Relaxed surfaces of ReIr3Mn2 (P4/mmm)

Miller indices refer to the conventional cell with roughly a = 2.7 Å, c = 11.1 Å. A slab's termination, or an adsorbate's site, needn't be the most stable one. Unless it was free, the lattice is the bulk crystal's, which may come from another functional.

A (001) slab (6 Ir, 4 Mn and 2 Re atoms), relaxed in RPBE with the first 4 atoms held:
12
Lattice="3.894 0 0 0 3.894 0 0 0 23.9472" pbc="T T F"
Ir 1.947 0 10.98
Ir 0 1.947 10.98
Re 0 0 12.881
Re 1.947 1.947 12.881
Ir 1.947 0 7.369
Ir 0 1.947 7.369
Mn 0 0 9.04
Mn 1.947 1.947 9.04
Ir 1.947 0 14.804
Ir 0 1.947 14.804
Mn 0 0 16.624
Mn 1.947 1.947 16.624

A (001) slab with N added as an adsorbate (12 Ir, 8 Mn, 1 N and 4 Re atoms), relaxed in RPBE with the first 16 atoms held:
25
Lattice="3.894 3.894 0 -3.894 3.894 0 0 0 23.9472" pbc="T T F"
Ir 0 1.947 6.119
Ir -1.947 3.894 6.119
Ir 1.947 3.894 6.119
Ir 0 5.841 6.119
Mn 0 0 7.79
Mn -1.947 1.947 7.79
Mn 1.947 1.947 7.79
Mn 0 3.894 7.79
Ir 0 1.947 9.73
Ir -1.947 3.894 9.73
Ir 1.947 3.894 9.73
Ir 0 5.841 9.73
Re 0 0 11.631
Re -1.947 1.947 11.631
Re 1.947 1.947 11.631
Re 0 3.894 11.631
Ir 0 1.947 13.51
Ir -1.947 3.894 13.53
Ir 1.947 3.894 13.53
Ir 0 5.841 13.622
Mn 0 3.9 15.414
Mn -1.94 5.841 15.414
Mn 1.94 5.841 15.414
Mn 0 7.781 15.414
N 0 1.947 15.813

A (001) slab with O added as an adsorbate (12 Ir, 8 Mn, 1 O and 4 Re atoms), relaxed in RPBE with the first 16 atoms held:
25
Lattice="3.894 3.894 0 -3.894 3.894 0 0 0 23.9472" pbc="T T F"
Ir 0 1.947 6.119
Ir -1.947 3.894 6.119
Ir 1.947 3.894 6.119
Ir 0 5.841 6.119
Mn 0 0 7.79
Mn -1.947 1.947 7.79
Mn 1.947 1.947 7.79
Mn 0 3.894 7.79
Ir 0 1.947 9.73
Ir -1.947 3.894 9.73
Ir 1.947 3.894 9.73
Ir 0 5.841 9.73
Re 0 0 11.631
Re -1.947 1.947 11.631
Re 1.947 1.947 11.631
Re 0 3.894 11.631
Ir 0 1.947 13.424
Ir -1.947 3.894 13.55
Ir 1.947 3.894 13.55
Ir 0 5.841 13.658
Mn 0 0.075 15.43
Mn -1.872 1.947 15.43
Mn 1.872 1.947 15.43
Mn 0 3.819 15.43
O 0 1.947 16.36
